Relaxed structures from a DFT study of Cu at the Σ11 (332)[1-10] symmetric tilt grain boundary in bcc Mo

They can include metastable forms and reference structures, such as a clean host or a free molecule. Learned potentials proposed many of the starting structures, and made any amorphous part.

A periodic cell (CuMo151), relaxed in r2SCAN with the first 24 atoms held:
152
Lattice="8.9117 5.225 0 -8.9117 5.225 0 0 0 25.9668" pbc="T T T"
Mo 0 1.098 0.653
Mo -4.456 6.323 0.653
Mo 0 6.323 0.653
Mo 4.456 6.323 0.653
Mo -6.684 4.911 0.96
Mo -2.228 4.911 0.96
Mo 2.228 4.911 0.96
Mo 6.684 4.911 0.96
Mo -4.456 3.46 1.868
Mo 0 3.46 1.868
Mo 4.456 3.46 1.868
Mo 0 8.685 1.868
Mo 0 0.848 24.099
Mo -4.456 6.073 24.099
Mo 0 6.073 24.099
Mo 4.456 6.073 24.099
Mo -2.228 2.299 25.007
Mo 2.228 2.299 25.007
Mo -2.228 7.524 25.007
Mo 2.228 7.524 25.007
Mo -4.456 3.711 25.314
Mo 0 3.711 25.314
Mo 4.456 3.711 25.314
Mo 0 8.936 25.314
Mo -2.229 2.025 2.458
Mo 2.227 2.025 2.455
Mo -2.228 7.25 2.456
Mo 2.227 7.25 2.458
Mo 0.001 0.582 3.154
Mo -4.456 5.805 3.154
Mo 0 5.806 3.155
Mo 4.456 5.805 3.153
Mo -6.683 4.394 3.79
Mo -2.227 4.395 3.792
Mo 2.227 4.394 3.79
Mo 6.686 4.394 3.79
Mo -4.456 2.961 4.5
Mo 0 2.96 4.497
Mo 4.455 2.96 4.495
Mo -0.001 8.186 4.498
Mo -2.225 1.536 5.15
Mo 2.233 1.535 5.153
Mo -2.228 6.76 5.152
Mo 2.231 6.76 5.15
Mo 0.003 0.104 5.829
Mo -4.455 5.327 5.828
Mo 0.001 5.33 5.83
Mo 4.457 5.325 5.828
Mo -2.225 3.902 6.5
Mo 2.228 3.899 6.501
Mo -2.225 9.124 6.501
Mo 2.229 9.126 6.5
Mo 0.006 2.472 7.172
Mo -4.452 7.701 7.17
Mo 0.001 7.697 7.171
Mo 4.461 7.697 7.173
Mo -6.678 6.264 7.861
Mo -2.229 6.266 7.859
Mo 2.232 6.262 7.857
Mo 6.687 6.262 7.854
Mo -4.453 4.848 8.497
Mo -0.007 4.843 8.506
Mo 4.459 4.831 8.5
Mo 0.017 10.066 8.506
Mo -2.227 3.408 9.204
Mo 2.236 3.402 9.219
Mo -2.225 8.627 9.216
Mo 2.236 8.631 9.204
Mo 0.007 1.99 9.838
Mo -4.452 7.211 9.842
Mo 0.001 7.215 9.838
Mo 4.462 7.203 9.835
Mo 2.234 5.758 10.542
Mo 6.688 5.758 10.54
Mo -6.628 5.806 10.608
Mo -2.271 5.805 10.605
Mo -4.452 4.326 11.099
Mo -0.008 4.335 11.088
Mo 4.464 4.313 11.103
Mo 0.019 9.558 11.089
Mo -2.235 2.921 12.06
Mo 2.246 8.146 12.056
Mo 2.169 2.841 12.2
Mo -2.158 8.071 12.196
Mo -0.019 1.494 12.322
Cu -4.449 6.659 12.321
Mo 0.025 6.718 12.322
Mo 4.459 6.73 12.328
Mo 4.453 4.129 13.598
Mo -4.455 4.175 13.605
Mo 0.002 4.176 13.61
Mo 0 9.402 13.611
Mo -6.642 5.609 13.923
Mo -2.265 5.608 13.928
Mo 2.237 5.587 13.997
Mo 6.676 5.586 13.994
Mo 0.009 1.815 14.824
Mo -4.455 7.021 14.801
Mo -0.009 7.04 14.822
Mo 4.458 7.024 14.83
Mo -2.229 3.234 15.42
Mo 2.237 3.217 15.423
Mo -2.236 8.444 15.421
Mo 2.229 8.459 15.419
Mo -4.456 4.683 16.12
Mo -0.007 4.674 16.118
Mo 4.456 4.66 16.115
Mo 0.009 9.899 16.116
Mo -6.679 6.079 16.754
Mo -2.232 6.08 16.754
Mo 2.228 6.076 16.756
Mo 6.684 6.076 16.758
Mo 0.004 2.284 17.462
Mo -4.455 7.518 17.464
Mo -0.002 7.51 17.463
Mo 4.457 7.508 17.459
Mo -2.228 3.704 18.113
Mo 2.227 3.705 18.117
Mo -2.227 8.931 18.115
Mo 2.226 8.929 18.114
Mo -4.456 5.129 18.792
Mo 0 5.13 18.793
Mo 4.456 5.129 18.794
Mo 0.003 10.355 18.794
Mo -2.228 1.33 19.464
Mo 2.23 1.329 19.465
Mo -2.23 6.552 19.466
Mo 2.228 6.555 19.465
Mo 4.455 2.75 20.138
Mo -4.456 2.753 20.138
Mo -0.002 2.752 20.139
Mo 0 7.977 20.139
Mo -6.684 4.178 20.817
Mo -2.228 4.179 20.817
Mo 2.227 4.177 20.819
Mo 6.685 4.177 20.818
Mo -0.001 0.373 21.467
Mo -4.457 5.596 21.468
Mo -0.002 5.598 21.467
Mo 4.455 5.597 21.467
Mo -2.228 1.801 22.175
Mo 2.228 1.801 22.176
Mo -2.227 7.026 22.176
Mo 2.228 7.026 22.175
Mo -4.457 3.206 22.814
Mo -0.001 3.207 22.815
Mo 4.455 3.205 22.815
Mo 0 8.431 22.815
Mo -6.685 4.651 23.509
Mo -2.228 4.651 23.509
Mo 2.227 4.651 23.508
Mo 6.683 4.651 23.508

A periodic cell (CuMo151), relaxed in r2SCAN with the first 24 atoms held:
152
Lattice="8.9117 5.225 0 -8.9117 5.225 0 0 0 25.9668" pbc="T T T"
Mo 0 1.098 0.653
Mo -4.456 6.323 0.653
Mo 0 6.323 0.653
Mo 4.456 6.323 0.653
Mo -6.684 4.911 0.96
Mo -2.228 4.911 0.96
Mo 2.228 4.911 0.96
Mo 6.684 4.911 0.96
Mo -4.456 3.46 1.868
Mo 0 3.46 1.868
Mo 4.456 3.46 1.868
Mo 0 8.685 1.868
Mo 0 0.848 24.099
Mo -4.456 6.073 24.099
Mo 0 6.073 24.099
Mo 4.456 6.073 24.099
Mo -2.228 2.299 25.007
Mo 2.228 2.299 25.007
Mo -2.228 7.524 25.007
Mo 2.228 7.524 25.007
Mo -4.456 3.711 25.314
Mo 0 3.711 25.314
Mo 4.456 3.711 25.314
Mo 0 8.936 25.314
Mo 2.226 2.006 2.45
Mo -2.229 2.008 2.452
Mo -2.229 7.231 2.452
Mo 2.226 7.231 2.451
Mo -0.002 0.561 3.157
Mo -4.457 5.787 3.158
Mo -0.001 5.787 3.156
Mo 4.455 5.788 3.156
Mo -6.684 4.365 3.792
Mo -2.227 4.366 3.792
Mo 2.23 4.366 3.794
Mo 6.682 4.366 3.793
Mo -4.459 2.924 4.496
Mo -0.002 2.928 4.497
Mo 4.453 2.926 4.497
Mo -0.002 8.153 4.499
Mo -2.226 1.492 5.157
Mo 2.225 1.494 5.153
Mo -2.227 6.72 5.154
Mo 2.225 6.717 5.156
Mo -0.005 0.056 5.827
Mo -4.456 5.281 5.827
Mo 0.003 5.281 5.828
Mo 4.455 5.282 5.825
Mo -2.226 3.848 6.5
Mo 2.229 3.848 6.508
Mo -2.233 9.074 6.508
Mo 2.223 9.074 6.502
Mo 0.01 2.415 7.176
Mo -4.457 7.639 7.161
Mo -0.011 7.641 7.176
Mo 4.455 7.628 7.163
Mo -6.692 6.2 7.854
Mo -2.224 6.201 7.853
Mo 2.226 6.196 7.871
Mo 6.681 6.197 7.87
Mo -4.456 4.755 8.483
Mo 0.006 4.775 8.501
Mo 4.454 4.769 8.489
Mo -0.008 10.001 8.501
Mo -2.227 3.326 9.195
Mo 2.225 8.551 9.195
Mo 2.278 3.355 9.253
Mo -2.279 8.579 9.252
Mo 0.005 1.906 9.802
Mo -4.459 7.08 9.777
Mo -0.01 7.131 9.803
Mo 4.453 7.111 9.801
Mo -6.678 5.664 10.614
Mo -2.234 5.663 10.616
Mo 2.217 5.636 10.693
Mo 6.697 5.637 10.695
Cu 4.458 4.125 10.98
Mo -4.458 4.211 11.008
Mo -0.008 4.229 11.016
Mo 0.007 9.453 11.015
Mo 0.022 1.49 12.295
Mo 4.46 6.643 12.258
Mo -4.452 6.716 12.264
Mo -0.012 6.714 12.295
Mo 2.261 2.9 12.514
Mo -2.246 8.122 12.515
Mo -2.223 2.848 12.557
Mo 2.238 8.071 12.554
Mo -4.444 4.274 13.529
Mo 0.013 4.282 13.542
Mo 4.463 4.279 13.478
Mo 0.006 9.508 13.541
Mo -6.669 5.713 14.069
Mo -2.226 5.714 14.07
Mo 2.236 5.7 14.065
Mo 6.691 5.701 14.062
Mo 0.015 1.921 14.789
Mo -0.001 7.146 14.79
Mo 4.463 7.135 14.766
Mo -4.449 7.162 14.771
Mo -2.224 3.313 15.42
Mo 2.242 3.32 15.419
Mo -2.227 8.546 15.418
Mo 2.239 8.538 15.418
Mo -4.449 4.746 16.117
Mo 0.006 4.745 16.127
Mo 4.463 4.76 16.112
Mo 0.006 9.971 16.127
Mo -6.676 6.155 16.766
Mo -2.226 6.155 16.765
Mo 2.234 6.157 16.769
Mo 6.688 6.157 16.768
Mo 0.006 2.353 17.458
Mo -4.45 7.581 17.451
Mo 0.006 7.578 17.457
Mo 4.461 7.58 17.455
Mo -2.224 3.768 18.12
Mo 2.236 3.769 18.119
Mo -2.227 8.993 18.119
Mo 2.234 8.993 18.12
Mo -4.451 5.189 18.796
Mo 0.003 5.188 18.798
Mo 4.459 5.186 18.794
Mo 0.004 10.413 18.798
Mo -2.226 1.381 19.472
Mo 2.231 1.383 19.47
Mo -2.226 6.608 19.47
Mo 2.23 6.607 19.473
Mo -4.454 2.795 20.137
Mo 0.002 2.796 20.138
Mo 4.458 2.795 20.139
Mo 0.001 8.021 20.138
Mo -6.682 4.217 20.821
Mo -2.227 4.217 20.82
Mo 2.229 4.217 20.821
Mo 6.685 4.217 20.821
Mo 0.001 0.403 21.471
Mo -4.455 5.628 21.471
Mo -0.001 5.628 21.472
Mo 4.456 5.627 21.472
Mo -2.228 1.828 22.176
Mo 2.228 1.827 22.176
Mo -2.226 7.053 22.176
Mo 2.229 7.053 22.176
Mo -4.456 3.224 22.816
Mo -0.001 3.224 22.816
Mo 4.456 3.226 22.815
Mo 0.001 8.45 22.815
Mo -6.684 4.666 23.509
Mo -2.228 4.666 23.51
Mo 2.228 4.665 23.51
Mo 6.684 4.665 23.509

A periodic cell (CuMo151), relaxed in r2SCAN with the first 24 atoms held:
152
Lattice="8.9117 5.225 0 -8.9117 5.225 0 0 0 25.9668" pbc="T T T"
Mo 0 1.098 0.653
Mo -4.456 6.323 0.653
Mo 0 6.323 0.653
Mo 4.456 6.323 0.653
Mo -6.684 4.911 0.96
Mo -2.228 4.911 0.96
Mo 2.228 4.911 0.96
Mo 6.684 4.911 0.96
Mo -4.456 3.46 1.868
Mo 0 3.46 1.868
Mo 4.456 3.46 1.868
Mo 0 8.685 1.868
Mo 0 0.848 24.099
Mo -4.456 6.073 24.099
Mo 0 6.073 24.099
Mo 4.456 6.073 24.099
Mo -2.228 2.299 25.007
Mo 2.228 2.299 25.007
Mo -2.228 7.524 25.007
Mo 2.228 7.524 25.007
Mo -4.456 3.711 25.314
Mo 0 3.711 25.314
Mo 4.456 3.711 25.314
Mo 0 8.936 25.314
Mo -2.228 7.248 2.447
Mo -2.229 2.023 2.459
Mo 2.227 2.022 2.455
Mo 2.226 7.248 2.454
Mo -0.001 0.579 3.153
Mo -4.455 5.806 3.155
Mo -0.002 5.805 3.155
Mo 4.456 5.803 3.153
Mo -6.683 4.391 3.789
Mo -2.228 4.393 3.792
Mo 2.229 4.392 3.789
Mo 6.684 4.389 3.787
Mo -4.458 2.959 4.497
Mo 0 2.959 4.498
Mo 4.455 2.957 4.497
Mo -0.001 8.182 4.496
Mo -2.226 1.534 5.149
Mo 2.226 1.532 5.147
Mo -2.226 6.758 5.149
Mo 2.232 6.758 5.147
Mo -0.001 0.101 5.823
Mo -4.455 5.325 5.824
Mo 0.001 5.325 5.824
Mo 4.459 5.326 5.824
Mo -2.227 3.899 6.496
Mo 2.221 3.899 6.504
Mo -2.227 9.12 6.495
Mo 2.237 9.122 6.503
Mo -0.004 2.47 7.171
Mo -4.457 7.695 7.161
Mo 0.006 7.697 7.162
Mo 4.465 7.695 7.171
Mo -6.683 6.259 7.844
Mo -2.228 6.272 7.841
Mo 2.23 6.259 7.846
Mo 6.686 6.248 7.855
Mo -4.423 4.848 8.504
Mo 4.465 4.837 8.491
Mo -0.028 4.851 8.503
Mo -0.001 10.062 8.491
Mo -2.226 3.402 9.233
Mo 2.22 3.403 9.197
Mo -2.225 8.594 9.226
Mo 2.245 8.629 9.198
Mo 0.007 1.987 9.833
Mo -4.458 7.219 9.813
Mo 0.007 7.22 9.814
Mo 4.457 7.212 9.834
Mo -6.672 5.762 10.539
Mo 2.225 5.762 10.54
Mo 6.688 5.747 10.563
Cu -2.224 5.881 10.657
Mo -4.452 4.319 11.082
Mo 0.004 4.317 11.08
Mo 4.447 4.328 11.069
Mo 0.019 9.552 11.068
Mo -2.224 2.945 12.002
Mo 2.254 2.856 12.078
Mo 2.208 8.08 12.085
Mo -0.004 1.482 12.326
Mo -4.401 6.676 12.282
Mo -0.049 6.674 12.281
Mo 4.467 6.708 12.327
Mo -2.223 8.112 12.529
Mo -4.468 4.143 13.605
Mo 0.013 4.144 13.605
Mo 4.474 4.165 13.596
Mo -0.016 9.391 13.594
Mo -6.678 5.583 13.975
Mo -2.226 5.567 13.974
Mo 2.225 5.582 13.974
Mo 6.686 5.628 14.005
Mo 0.007 1.806 14.838
Mo -4.463 7.032 14.801
Mo 0.009 7.033 14.8
Mo 4.449 7.03 14.838
Mo -2.228 3.225 15.428
Mo 2.24 3.225 15.422
Mo -2.226 8.442 15.439
Mo 2.218 8.451 15.423
Mo -4.453 4.669 16.119
Mo 0 4.668 16.119
Mo 4.457 4.664 16.124
Mo 0.002 9.888 16.124
Mo -6.681 6.073 16.763
Mo -2.227 6.072 16.751
Mo 2.225 6.072 16.763
Mo 6.684 6.075 16.77
Mo 0.006 2.278 17.465
Mo -4.453 7.503 17.463
Mo 0.001 7.503 17.462
Mo 4.454 7.503 17.466
Mo -2.228 3.7 18.12
Mo 2.229 3.701 18.119
Mo -2.228 8.924 18.122
Mo 2.228 8.926 18.119
Mo -4.452 5.125 18.794
Mo -0.002 5.125 18.795
Mo 4.456 5.125 18.8
Mo 0.001 10.35 18.8
Mo -2.227 1.328 19.47
Mo 2.229 1.325 19.469
Mo -2.227 6.549 19.47
Mo 2.227 6.549 19.47
Mo -4.457 2.748 20.142
Mo 0 2.748 20.142
Mo 4.454 2.746 20.14
Mo 0.001 7.971 20.141
Mo -6.683 4.174 20.82
Mo -2.228 4.176 20.823
Mo 2.229 4.174 20.82
Mo 6.685 4.173 20.821
Mo -0.001 0.369 21.47
Mo -4.457 5.594 21.469
Mo -0.001 5.594 21.469
Mo 4.455 5.594 21.471
Mo -2.227 1.799 22.179
Mo 2.228 1.798 22.178
Mo -2.227 7.025 22.178
Mo 2.228 7.024 22.179
Mo -4.457 3.205 22.816
Mo 0 3.205 22.815
Mo 4.455 3.204 22.816
Mo 0 8.429 22.816
Mo -6.685 4.65 23.511
Mo -2.229 4.65 23.511
Mo 2.228 4.649 23.511
Mo 6.683 4.65 23.512

A periodic cell (CuMo151), relaxed in r2SCAN with the first 24 atoms held:
152
Lattice="8.9117 5.225 0 -8.9117 5.225 0 0 0 25.9668" pbc="T T T"
Mo 0 1.098 0.653
Mo -4.456 6.323 0.653
Mo 0 6.323 0.653
Mo 4.456 6.323 0.653
Mo -6.684 4.911 0.96
Mo -2.228 4.911 0.96
Mo 2.228 4.911 0.96
Mo 6.684 4.911 0.96
Mo -4.456 3.46 1.868
Mo 0 3.46 1.868
Mo 4.456 3.46 1.868
Mo 0 8.685 1.868
Mo 0 0.848 24.099
Mo -4.456 6.073 24.099
Mo 0 6.073 24.099
Mo 4.456 6.073 24.099
Mo -2.228 2.299 25.007
Mo 2.228 2.299 25.007
Mo -2.228 7.524 25.007
Mo 2.228 7.524 25.007
Mo -4.456 3.711 25.314
Mo 0 3.711 25.314
Mo 4.456 3.711 25.314
Mo 0 8.936 25.314
Mo -2.229 2.038 2.455
Mo 2.228 2.04 2.457
Mo -2.229 7.263 2.454
Mo 2.227 7.264 2.458
Mo 4.454 5.821 3.15
Mo 0.001 0.597 3.151
Mo -4.457 5.821 3.15
Mo 0 5.822 3.151
Mo -6.685 4.418 3.787
Mo -2.228 4.417 3.791
Mo 2.226 4.416 3.788
Mo 6.684 4.418 3.787
Mo -4.454 2.988 4.496
Mo -0.003 2.988 4.495
Mo 4.459 2.99 4.495
Mo -0.005 8.215 4.495
Mo -2.227 1.568 5.142
Mo 2.23 1.571 5.145
Mo -2.228 6.794 5.146
Mo 2.23 6.796 5.145
Mo 0.005 0.144 5.825
Mo -4.459 5.368 5.825
Mo 0.003 5.368 5.827
Mo 4.453 5.368 5.825
Mo -6.678 3.945 6.492
Mo 2.225 3.946 6.493
Mo 6.686 3.949 6.498
Mo -2.226 3.951 6.498
Mo -0.002 2.523 7.166
Mo -4.455 7.749 7.164
Mo 0.003 7.748 7.162
Mo 4.465 7.749 7.167
Mo -2.227 6.324 7.84
Mo 6.685 6.323 7.841
Mo -6.677 6.327 7.851
Mo 2.227 6.327 7.851
Mo -4.449 4.908 8.505
Mo -0.001 4.908 8.506
Mo 4.451 4.906 8.492
Mo 0.014 10.132 8.492
Mo -2.222 3.466 9.209
Mo 2.223 3.474 9.195
Mo -2.225 8.713 9.187
Mo 2.241 8.699 9.195
Mo -0.005 2.069 9.835
Mo -4.437 7.301 9.834
Mo -0.013 7.301 9.833
Mo 4.47 7.294 9.836
Mo 6.689 5.817 10.544
Mo -6.656 5.867 10.548
Mo 2.213 5.867 10.547
Mo -2.224 5.879 10.56
Mo 4.438 4.443 11.115
Mo 0.026 9.668 11.115
Mo -4.452 4.451 11.155
Mo 0.008 4.452 11.157
Mo -2.225 2.983 11.972
Mo 2.236 2.968 11.954
Mo 2.224 8.194 11.951
Cu -2.226 8.429 12.069
Mo 0.005 1.561 12.342
Mo 4.461 6.787 12.342
Mo -4.416 6.821 12.37
Mo -0.032 6.822 12.369
Mo -2.225 5.526 13.386
Mo -4.457 4.09 13.65
Mo 4.496 4.074 13.622
Mo -0.038 9.297 13.622
Mo -0.004 4.091 13.65
Mo -6.693 5.486 13.893
Mo 2.238 5.485 13.893
Mo 6.686 5.54 13.935
Mo -0.004 1.694 14.873
Mo -4.488 6.909 14.896
Mo 0.029 6.908 14.896
Mo 4.46 6.919 14.872
Mo -2.229 3.139 15.405
Mo 2.233 3.15 15.41
Mo -2.228 8.328 15.369
Mo 2.223 8.373 15.413
Mo -4.45 4.587 16.14
Mo -0.008 4.588 16.14
Mo 4.459 4.583 16.126
Mo -0.004 9.809 16.125
Mo -2.231 6.003 16.746
Mo -6.697 6.002 16.769
Mo 2.238 6.002 16.769
Mo 6.683 5.995 16.766
Mo 0 2.212 17.47
Mo -4.454 7.441 17.471
Mo -0.001 7.44 17.47
Mo 4.457 7.436 17.47
Mo -2.229 3.637 18.118
Mo 2.227 3.64 18.113
Mo -2.229 8.858 18.107
Mo 2.228 8.865 18.113
Mo -4.456 5.07 18.796
Mo -0.001 5.071 18.797
Mo 4.46 5.071 18.797
Mo -0.003 10.295 18.798
Mo -6.686 6.5 19.472
Mo -2.228 6.5 19.468
Mo 2.229 6.5 19.472
Mo 6.684 6.503 19.47
Mo -4.457 2.706 20.145
Mo 0.001 2.706 20.144
Mo 4.455 2.705 20.142
Mo 0 7.931 20.143
Mo -6.683 4.138 20.819
Mo -2.228 4.14 20.817
Mo 2.228 4.139 20.819
Mo 6.684 4.135 20.819
Mo -0.002 0.339 21.473
Mo -4.455 5.566 21.471
Mo -0.003 5.566 21.471
Mo 4.456 5.564 21.473
Mo -2.227 1.772 22.176
Mo 2.228 1.773 22.179
Mo -2.227 7 22.178
Mo 2.229 6.999 22.18
Mo -4.457 3.188 22.814
Mo -0.001 3.188 22.814
Mo 4.455 3.188 22.814
Mo -0.001 8.412 22.814
Mo -6.684 4.635 23.513
Mo -2.228 4.634 23.513
Mo 2.228 4.635 23.512
Mo 6.683 4.635 23.515

A periodic cell (CuMo152), relaxed in r2SCAN with the first 24 atoms held:
153
Lattice="8.9117 5.225 0 -8.9117 5.225 0 0 0 25.9668" pbc="T T T"
Mo 0 1.098 0.653
Mo -4.456 6.323 0.653
Mo 0 6.323 0.653
Mo 4.456 6.323 0.653
Mo -6.684 4.911 0.96
Mo -2.228 4.911 0.96
Mo 2.228 4.911 0.96
Mo 6.684 4.911 0.96
Mo -4.456 3.46 1.868
Mo 0 3.46 1.868
Mo 4.456 3.46 1.868
Mo 0 8.685 1.868
Mo 0 0.848 24.099
Mo -4.456 6.073 24.099
Mo 0 6.073 24.099
Mo 4.456 6.073 24.099
Mo -2.228 2.299 25.007
Mo 2.228 2.299 25.007
Mo -2.228 7.524 25.007
Mo 2.228 7.524 25.007
Mo -4.456 3.711 25.314
Mo 0 3.711 25.314
Mo 4.456 3.711 25.314
Mo 0 8.936 25.314
Mo -2.228 2.03 2.443
Mo 2.226 2.031 2.438
Mo -2.229 7.255 2.445
Mo 2.228 7.256 2.445
Mo 0.001 0.588 3.14
Mo -4.456 5.815 3.141
Mo -0.004 5.811 3.134
Mo 4.461 5.811 3.135
Mo -6.683 4.409 3.766
Mo -2.229 4.403 3.769
Mo 2.23 4.401 3.767
Mo 6.685 4.404 3.767
Mo -4.455 2.975 4.474
Mo 0.002 2.971 4.478
Mo 4.453 2.971 4.478
Mo -0.002 8.2 4.476
Mo -2.221 1.55 5.125
Mo 2.23 1.554 5.126
Mo -2.228 6.776 5.124
Mo 2.23 6.776 5.098
Mo -0.001 0.123 5.799
Mo -4.452 5.348 5.801
Mo -0.008 5.341 5.792
Mo 4.469 5.342 5.792
Mo -6.68 3.941 6.464
Mo -2.23 3.917 6.464
Mo 2.232 3.912 6.465
Mo -2.222 9.141 6.465
Mo 0.004 2.491 7.148
Mo -4.45 7.715 7.149
Mo -0.004 7.728 7.124
Mo 4.468 7.726 7.124
Mo 2.231 6.311 7.722
Mo -6.681 6.3 7.817
Mo -2.23 6.284 7.822
Mo 6.694 6.283 7.823
Mo -0.02 4.856 8.438
Mo 4.485 4.855 8.438
Mo -4.442 4.873 8.478
Mo -0.002 10.097 8.476
Mo 2.236 8.713 9.14
Mo -2.228 3.414 9.172
Mo 2.234 3.438 9.174
Mo -2.215 8.639 9.173
Mo 0.016 2.012 9.819
Mo -4.462 7.237 9.819
Mo -0.007 7.251 9.786
Mo 4.475 7.252 9.787
Mo 2.235 5.944 10.169
Mo -2.198 5.789 10.536
Mo 6.668 5.789 10.533
Mo -6.678 5.797 10.553
Mo -4.447 4.328 11.082
Mo -0.033 4.325 11.056
Mo 4.501 4.326 11.057
Mo 0.007 9.552 11.08
Mo -2.244 2.904 12.014
Mo -2.198 8.128 12.014
Mo 2.233 8.173 11.996
Cu 2.234 4.89 12.239
Mo -0.07 1.427 12.327
Mo -4.379 6.656 12.327
Mo 0.099 6.69 12.316
Mo 4.366 6.689 12.317
Mo 2.232 2.533 12.629
Mo -4.432 4.123 13.632
Mo 0.048 4.148 13.64
Mo 4.416 4.149 13.643
Mo -0.022 9.347 13.632
Mo -6.681 5.507 14.011
Mo -2.192 5.531 13.999
Mo 6.654 5.534 14.005
Mo 2.228 5.725 14.416
Mo 0.002 1.779 14.853
Mo -4.453 7.003 14.853
Mo -0.032 7.022 14.875
Mo 4.49 7.021 14.876
Mo -2.206 3.194 15.449
Mo 2.231 3.181 15.498
Mo -2.247 8.417 15.451
Mo 2.228 8.459 15.465
Mo -4.445 4.647 16.152
Mo -0.023 4.632 16.189
Mo 4.482 4.632 16.189
Mo -0.006 9.871 16.153
Mo -6.683 6.044 16.801
Mo -2.232 6.048 16.801
Mo 6.69 6.047 16.8
Mo 2.228 6.062 16.887
Mo 0.002 2.256 17.5
Mo -4.454 7.48 17.5
Mo -0.01 7.491 17.51
Mo 4.47 7.491 17.508
Mo -2.23 3.68 18.158
Mo 2.229 3.671 18.172
Mo -2.224 8.905 18.158
Mo 2.228 8.915 18.165
Mo -4.456 5.107 18.826
Mo -0.007 5.105 18.84
Mo 4.465 5.105 18.84
Mo 0.002 10.332 18.827
Mo -2.226 1.308 19.498
Mo 2.228 1.309 19.504
Mo -2.229 6.533 19.5
Mo 2.228 6.541 19.519
Mo -4.454 2.736 20.172
Mo -0.004 2.732 20.168
Mo 4.459 2.732 20.169
Mo -0.003 7.961 20.173
Mo -6.683 4.168 20.849
Mo -2.23 4.161 20.846
Mo 6.686 4.161 20.847
Mo 2.229 4.159 20.85
Mo -0.002 0.359 21.489
Mo -4.457 5.584 21.489
Mo -0.004 5.582 21.496
Mo 4.457 5.582 21.495
Mo -2.227 1.79 22.197
Mo 2.228 1.792 22.198
Mo -2.228 7.016 22.198
Mo 2.229 7.016 22.197
Mo -4.456 3.199 22.828
Mo -0.003 3.199 22.829
Mo 4.457 3.198 22.829
Mo -0.001 8.425 22.828
Mo -6.684 4.644 23.525
Mo -2.229 4.644 23.526
Mo 2.227 4.644 23.528
Mo 6.683 4.644 23.526
